Relaxed structures: F-43m GaAs(111)B on P63/mmc CaIn2P2(0001)

4 cells of GaAs(111)B on 4 of CaIn2P2(0001), with [01-1] along [11-20]; the film is strained by +1.0% and +1.0% in the plane and −0.4% along its normal. The learned potential PET-MAD placed the film on the substrate, for up to three pairs of terminations. DFT then relaxed up to 6 Å on each side of the interface, with the rest of the substrate held and the rest of the film rigid, and the same atoms of each slab alone.

The interface (28 As, 12 Ca, 28 Ga, 24 In and 24 P atoms), relaxed in r2SCAN+rVV10:
116
Lattice="8.0712 0 0 -4.0356 6.9899 0 0 0 60.48" pbc="T T F"
In 2.017 1.164 7.354
In 6.053 1.164 7.354
In 0 4.659 7.354
In 4.035 4.659 7.354
P 0.001 2.332 8.61
P 4.036 2.332 8.61
P -2.017 5.827 8.61
P 2.019 5.827 8.61
Ca 0.002 0.003 10.338
Ca 4.037 0.003 10.338
Ca -2.016 3.498 10.338
Ca 2.019 3.498 10.338
P 2.018 1.165 12.155
P 6.053 1.165 12.155
P 0 4.66 12.155
P 4.036 4.66 12.155
In 0 2.33 13.332
In 4.036 2.33 13.332
In -2.018 5.825 13.332
In 2.018 5.825 13.332
In 0 2.33 16.112
In 4.036 2.33 16.112
In -2.018 5.825 16.112
In 2.018 5.825 16.112
P 2.018 1.165 17.289
P 6.053 1.165 17.289
P 0 4.66 17.289
P 4.036 4.66 17.289
Ca 0 0 19.078
Ca 4.036 0 19.078
Ca -2.018 3.495 19.078
Ca 2.018 3.495 19.078
P 0 2.33 20.866
P 4.036 2.33 20.866
P -2.018 5.825 20.866
P 2.018 5.825 20.866
In 2.018 1.165 22.043
In 6.053 1.165 22.043
In 0 4.66 22.043
In 4.036 4.66 22.043
In 2.018 1.165 24.823
In 6.053 1.165 24.823
In 0 4.66 24.823
In 4.036 4.66 24.823
P 0 2.33 26
P 4.036 2.33 26
P -2.018 5.825 26
P 2.018 5.825 26
Ca 4.018 0.01 27.703
Ca 2.011 3.527 27.745
Ca 4.004 6.979 27.746
Ca -2.016 3.494 27.777
P 5.998 1.101 29.572
P 1.958 1.199 29.576
P 0.028 4.74 29.572
P 4.035 4.658 29.645
In 3.976 2.274 30.737
In -0.048 2.358 30.721
In -2 5.903 30.737
In 2.024 5.821 30.77
Ga -1.969 3.469 32.302
As 2.036 5.819 33.44
As 4.009 2.29 33.495
As -1.992 5.874 33.496
As 0.136 2.257 33.552
Ga 6.115 1.118 34.35
Ga 4.049 4.657 34.304
Ga 0.075 4.638 34.351
Ga 2.099 1.121 34.521
As 6.067 1.156 36.8
As 0.019 4.659 36.8
As 4.053 4.654 36.774
As 2.041 1.156 36.918
Ga -1.997 3.488 37.629
Ga 2.038 3.488 37.629
Ga -4.015 6.983 37.629
Ga 0.02 6.983 37.629
As -1.997 3.488 40.077
As 2.038 3.488 40.077
As -4.015 6.983 40.077
As 0.02 6.983 40.077
Ga 0.02 2.323 40.879
Ga 4.056 2.323 40.879
Ga -1.997 5.818 40.879
Ga 2.038 5.818 40.879
As 0.02 2.323 43.327
As 4.056 2.323 43.327
As -1.997 5.818 43.327
As 2.038 5.818 43.327
Ga 2.038 1.158 44.128
Ga 6.074 1.158 44.128
Ga 0.02 4.653 44.128
Ga 4.056 4.653 44.128
As 2.038 1.158 46.577
As 6.074 1.158 46.577
As 0.02 4.653 46.577
As 4.056 4.653 46.577
Ga -1.997 3.488 47.378
Ga 2.038 3.488 47.378
Ga -4.015 6.983 47.378
Ga 0.02 6.983 47.378
As -1.989 3.49 49.816
As 2.034 3.49 49.817
As -4.014 6.98 49.824
As 0.021 6.973 49.817
Ga 4.058 2.321 50.59
Ga 0.022 2.325 50.666
Ga -1.992 5.813 50.667
Ga 2.034 5.814 50.67
As 4.053 2.318 53.086
As 0.017 2.593 53.149
Ga 1.881 1.064 53.23
Ga 6.228 1.062 53.231
Ga 4.053 4.826 53.231
As -1.762 5.675 53.152
As 1.796 5.675 53.154

The strained slab of F-43m GaAs(111)B alone (28 As and 28 Ga atoms), relaxed in r2SCAN+rVV10:
56
Lattice="8.0712 0 0 -4.0356 6.9899 0 0 0 34.56" pbc="T T F"
Ga 6.024 3.52 6.841
As 2.015 5.831 7.794
As -0.138 2.415 8.082
As 4.134 2.397 8.086
As -2.022 5.715 8.087
Ga 1.997 1.184 8.537
Ga 6.043 1.005 8.926
Ga 3.889 4.75 8.932
Ga 0.138 4.756 8.927
As 2.008 1.173 11.14
As 6.048 1.166 11.351
As -0.001 4.668 11.351
As 4.027 4.668 11.358
Ga 4.032 0.005 12.095
Ga 8.068 0.005 12.095
Ga 2.014 3.5 12.095
Ga 6.05 3.5 12.095
As 4.032 0.005 14.544
As 8.068 0.005 14.544
As 2.014 3.5 14.544
As 6.05 3.5 14.544
Ga -0.004 2.335 15.345
Ga 4.032 2.335 15.345
Ga -2.021 5.83 15.345
Ga 2.014 5.83 15.345
As -0.004 2.335 17.794
As 4.032 2.335 17.794
As -2.021 5.83 17.794
As 2.014 5.83 17.794
Ga 2.014 1.17 18.595
Ga 6.05 1.17 18.595
Ga -0.004 4.665 18.595
Ga 4.032 4.665 18.595
As 2.014 1.17 21.043
As 6.05 1.17 21.043
As -0.004 4.665 21.043
As 4.032 4.665 21.043
Ga 4.032 0.005 21.845
Ga 8.068 0.005 21.845
Ga 2.014 3.5 21.845
Ga 6.05 3.5 21.845
As 8.069 0.002 24.29
As -2.014 3.502 24.283
As 2.01 3.502 24.284
As -0.003 6.986 24.284
Ga -0.002 2.337 25.133
Ga 4.034 2.333 25.056
Ga -2.016 5.825 25.134
Ga 2.01 5.826 25.137
As 4.029 2.33 27.553
As -0.007 2.605 27.616
As -1.786 5.687 27.618
As 1.772 5.688 27.621
Ga 1.857 1.076 27.696
Ga 6.204 1.074 27.698
Ga 4.029 4.838 27.697

The interface (28 As, 12 Ca, 28 Ga, 24 In and 24 P atoms), relaxed in r2SCAN+rVV10:
116
Lattice="8.0712 0 0 -4.0356 6.9899 0 0 0 61.44" pbc="T T F"
In 2.017 1.164 6.727
In 6.053 1.164 6.727
In 0 4.659 6.727
In 4.035 4.659 6.727
P 0.001 2.332 7.983
P 4.036 2.332 7.983
P -2.017 5.827 7.983
P 2.019 5.827 7.983
Ca 0.002 0.003 9.711
Ca 4.037 0.003 9.711
Ca -2.016 3.498 9.711
Ca 2.019 3.498 9.711
P 2.018 1.165 11.529
P 6.053 1.165 11.529
P 0 4.66 11.529
P 4.036 4.66 11.529
In 0 2.33 12.706
In 4.036 2.33 12.706
In -2.018 5.825 12.706
In 2.018 5.825 12.706
In 0 2.33 15.485
In 4.036 2.33 15.485
In -2.018 5.825 15.485
In 2.018 5.825 15.485
P 2.018 1.165 16.662
P 6.053 1.165 16.662
P 0 4.66 16.662
P 4.036 4.66 16.662
Ca 0 0 18.451
Ca 4.036 0 18.451
Ca -2.018 3.495 18.451
Ca 2.018 3.495 18.451
P 0 2.33 20.24
P 4.036 2.33 20.24
P -2.018 5.825 20.24
P 2.018 5.825 20.24
In 2.018 1.165 21.416
In 6.053 1.165 21.416
In 0 4.66 21.416
In 4.036 4.66 21.416
In 2.018 1.165 24.196
In 6.053 1.165 24.196
In 0 4.66 24.196
In 4.036 4.66 24.196
P 0 2.33 25.373
P 4.036 2.33 25.373
P -2.018 5.825 25.373
P 2.018 5.825 25.373
Ca 2.009 3.524 27.131
Ca 0.024 6.977 27.138
Ca 4.007 6.984 27.131
Ca 6.044 3.501 27.207
P 2.022 1.164 28.855
P 6.051 1.027 29.01
P 0.119 4.733 29.01
P 3.834 4.778 29.035
In -0.023 2.345 29.891
In 4.066 2.378 29.89
In -2.043 5.777 29.89
In 1.949 5.865 30.862
As 0.04 2.311 32.456
As 4.054 2.349 32.456
As -2.022 5.805 32.456
Ga 0.097 6.938 32.992
Ga 2.044 3.626 33.063
Ga 3.94 6.908 33.065
Ga -1.988 3.482 33.199
As 2.041 3.514 35.534
As 0.065 6.957 35.489
As 4.035 6.968 35.535
As -1.996 3.487 35.63
Ga 2.058 1.147 36.309
Ga 6.074 1.143 36.371
Ga 0.034 4.66 36.37
Ga 4.046 4.659 36.374
As 2.032 1.163 38.813
As 6.067 1.163 38.813
As 0.014 4.657 38.813
As 4.05 4.657 38.813
Ga 0.014 2.328 39.614
Ga 4.05 2.328 39.614
Ga -2.004 5.822 39.614
Ga 2.032 5.822 39.614
As 0.014 2.328 42.063
As 4.05 2.328 42.063
As -2.004 5.822 42.063
As 2.032 5.822 42.063
Ga -2.004 3.493 42.864
Ga 2.032 3.493 42.864
Ga -4.022 6.987 42.864
Ga 0.014 6.987 42.864
As -2.004 3.493 45.312
As 2.032 3.493 45.312
As -4.022 6.987 45.312
As 0.014 6.987 45.312
Ga 2.032 1.163 46.114
Ga 6.067 1.163 46.114
Ga 0.014 4.657 46.114
Ga 4.05 4.657 46.114
As 2.032 1.163 48.562
As 6.067 1.163 48.562
As 0.014 4.657 48.562
As 4.05 4.657 48.562
Ga -2.005 5.812 49.171
Ga 0.008 2.318 49.371
Ga 4.056 2.32 49.37
Ga 2.031 5.856 49.519
As -2 5.762 51.54
As 0.065 2.233 51.883
As 3.996 2.227 51.88
Ga 6.063 3.451 52.041
As 2.037 6.015 52.177
Ga 2.034 3.612 52.254
Ga -0.349 6.899 52.946
Ga -3.635 6.91 52.956
As 2.051 0.151 54.761

The strained slab of F-43m GaAs(111)B alone (28 As and 28 Ga atoms), relaxed in r2SCAN+rVV10:
56
Lattice="8.0712 0 0 -4.0356 6.9899 0 0 0 35.84" pbc="T T F"
As -0.053 2.372 6.612
As 4.117 2.359 6.617
As -1.993 5.756 6.616
Ga 0.48 0.271 7.677
Ga 3.587 0.27 7.687
Ga 2.033 2.96 7.677
Ga -2.005 3.499 7.683
As -2.009 3.5 10.112
As 2.028 3.535 10.065
As 0.047 6.973 10.071
As 4.015 6.977 10.064
Ga 2.03 1.168 10.855
Ga 6.066 1.192 10.878
Ga -0.008 4.652 10.877
Ga 4.062 4.656 10.876
As 2.022 1.173 13.326
As 6.058 1.173 13.326
As 0.004 4.668 13.326
As 4.04 4.668 13.326
Ga 0.004 2.338 14.127
Ga 4.04 2.338 14.127
Ga -2.014 5.833 14.127
Ga 2.022 5.833 14.127
As 0.004 2.338 16.576
As 4.04 2.338 16.576
As -2.014 5.833 16.576
As 2.022 5.833 16.576
Ga 0.004 0.008 17.377
Ga 4.04 0.008 17.377
Ga -2.014 3.503 17.377
Ga 2.022 3.503 17.377
As 0.004 0.008 19.826
As 4.04 0.008 19.826
As -2.014 3.503 19.826
As 2.022 3.503 19.826
Ga 2.022 1.173 20.627
Ga 6.058 1.173 20.627
Ga 0.004 4.668 20.627
Ga 4.04 4.668 20.627
As 2.022 1.173 23.075
As 6.058 1.173 23.075
As 0.004 4.668 23.075
As 4.04 4.668 23.075
Ga -2.015 5.823 23.684
Ga -0.002 2.328 23.884
Ga 4.046 2.33 23.884
Ga 2.021 5.867 24.032
As -2.01 5.772 26.053
As 0.055 2.243 26.397
As 3.986 2.237 26.393
Ga 6.054 3.461 26.554
As 2.027 6.025 26.69
Ga 2.024 3.622 26.767
Ga -3.644 6.92 27.469
Ga -0.359 6.909 27.459
As 2.041 0.161 29.274
